Relaxed structures from a DFT study of gaseous BeMe2; name: dimethylberyllium

They can include metastable forms and fragments. An ion may have rearranged or come apart. Learned potentials proposed many of the starting structures.

The neutral form of BeMe2 (1 Be, 2 C and 6 H atoms, singlet), relaxed in ωB97X-D3(BJ):
9
pbc="F F F"
Be 0 0 0
C 1.521 -0.165 -0.711
H 1.684 -1.177 -1.1
H 1.657 0.524 -1.552
H 2.33 0.037 0
C -1.521 0.165 0.711
H -1.611 1.102 1.273
H -1.736 -0.649 1.413
H -2.325 0.163 -0.034

The cation of BeMe2 (1 Be, 2 C and 6 H atoms, charge +1, doublet), relaxed in ωB97X-D3(BJ):
9
pbc="F F F"
Be 0.028 -0.004 -0.012
C 1.545 -0.173 -0.714
H 1.623 -1.167 -1.161
H 1.669 0.593 -1.485
H 2.311 -0.051 0.058
C -1.695 0.19 0.783
H -1.531 1.162 1.253
H -1.661 -0.703 1.413
H -2.287 0.152 -0.135
